Relaxed crystal structures

MgGa2S4 (C2/c), relaxed in r2SCAN:
{"group": "C2/c", "cell": {"a": 12.861, "b": 22.63, "c": 6.411, "beta": 108.52}, "sites": [["Mg", "4e", 0, 0.044, 0.25], ["Mg", "4e", 0, 0.2188, 0.25], ["Mg", "4e", 0, 0.8699, 0.25], ["Ga", "8f", 0.1859, 0.2996, 0.8546], ["Ga", "8f", 0.2107, 0.3748, 0.3838], ["Ga", "8f", 0.215, 0.4597, 0.8849], ["S", "8f", 0.1061, 0.0442, 0.9802], ["S", "8f", 0.1078, 0.1325, 0.4803], ["S", "8f", 0.117, 0.3025, 0.4894], ["S", "8f", 0.1281, 0.217, 0.9959], ["S", "8f", 0.13, 0.3821, 0.0029], ["S", "8f", 0.1384, 0.4594, 0.5022]]}

ZnAl2S4 (Fd-3m), relaxed in r2SCAN:
{"group": "Fd-3m", "origin": 2, "cell": {"a": 10.016}, "sites": [["Zn", "8a", 0.125, 0.125, 0.125], ["Al", "16d", 0.5, 0.5, 0.5], ["S", "32e", 0.2593, 0.2593, 0.2593]]}

Lu2BeS4 (Pnma), relaxed in r2SCAN:
{"group": "Pnma", "cell": {"a": 13.064, "b": 7.654, "c": 6}, "sites": [["Lu", "4a", 0, 0, 0], ["Lu", "4c", 0.2351, 0.25, 0.5093], ["Be", "4c", 0.4109, 0.25, 0.0943], ["S", "4c", 0.4104, 0.25, 0.7452], ["S", "4c", 0.5634, 0.25, 0.23], ["S", "8d", 0.3351, 0.028, 0.2391]]}

BeSc2S4 (Pnma), relaxed in r2SCAN:
{"group": "Pnma", "cell": {"a": 12.659, "b": 7.367, "c": 5.867}, "sites": [["Sc", "4a", 0, 0, 0], ["Sc", "4c", 0.2389, 0.25, 0.5028], ["Be", "4c", 0.4119, 0.25, 0.0952], ["S", "4c", 0.4107, 0.25, 0.7394], ["S", "4c", 0.5675, 0.25, 0.2356], ["S", "8d", 0.3351, 0.0209, 0.2432]]}

SrAl2S4 (Cccm), relaxed in r2SCAN:
{"group": "Cccm", "cell": {"a": 5.413, "b": 13.315, "c": 11.038}, "sites": [["Sr", "4a", 0, 0, 0.25], ["Al", "8l", -0.01, 0.2254, 0], ["S", "8l", 0.1426, 0.0532, 0], ["S", "8k", 0.25, 0.25, 0.1602]]}

SrAl2S4 (Cccm), relaxed in HSEsol:
{"group": "Cccm", "cell": {"a": 5.903, "b": 10.393, "c": 10.421}, "sites": [["Sr", "4a", 0, 0, 0.25], ["Al", "8l", 0.001, 0.2614, 0], ["S", "8l", 0.2326, -0.087, 0], ["S", "8k", 0.25, 0.25, 0.1635]]}

SrIn2S4 (Cccm), relaxed in r2SCAN:
{"group": "Cccm", "cell": {"a": 6.567, "b": 10.526, "c": 10.637}, "sites": [["Sr", "4a", 0, 0, 0.25], ["In", "8l", 0.003, 0.2765, 0], ["S", "8l", 0.2171, -0.0758, 0], ["S", "8k", 0.25, 0.25, 0.1755]]}

Y2BeS4 (Pnma), relaxed in r2SCAN:
{"group": "Pnma", "cell": {"a": 13.328, "b": 7.864, "c": 6.064}, "sites": [["Y", "4a", 0, 0, 0], ["Y", "4c", 0.2333, 0.25, 0.5125], ["Be", "4c", 0.4097, 0.25, 0.0944], ["S", "4c", 0.4102, 0.25, 0.7481], ["S", "4c", 0.5602, 0.25, 0.2259], ["S", "8d", 0.3349, 0.0333, 0.236]]}

CaAl2S4 (P-3m1), relaxed in r2SCAN:
{"group": "P-3m1", "cell": {"a": 3.786, "c": 12.806}, "sites": [["Ca", "1b", 0, 0, 0.5], ["Al", "2d", "1/3", "2/3", 0.2047], ["S", "2d", "1/3", "2/3", 0.8656], ["S", "2d", "1/3", "2/3", 0.3727]]}
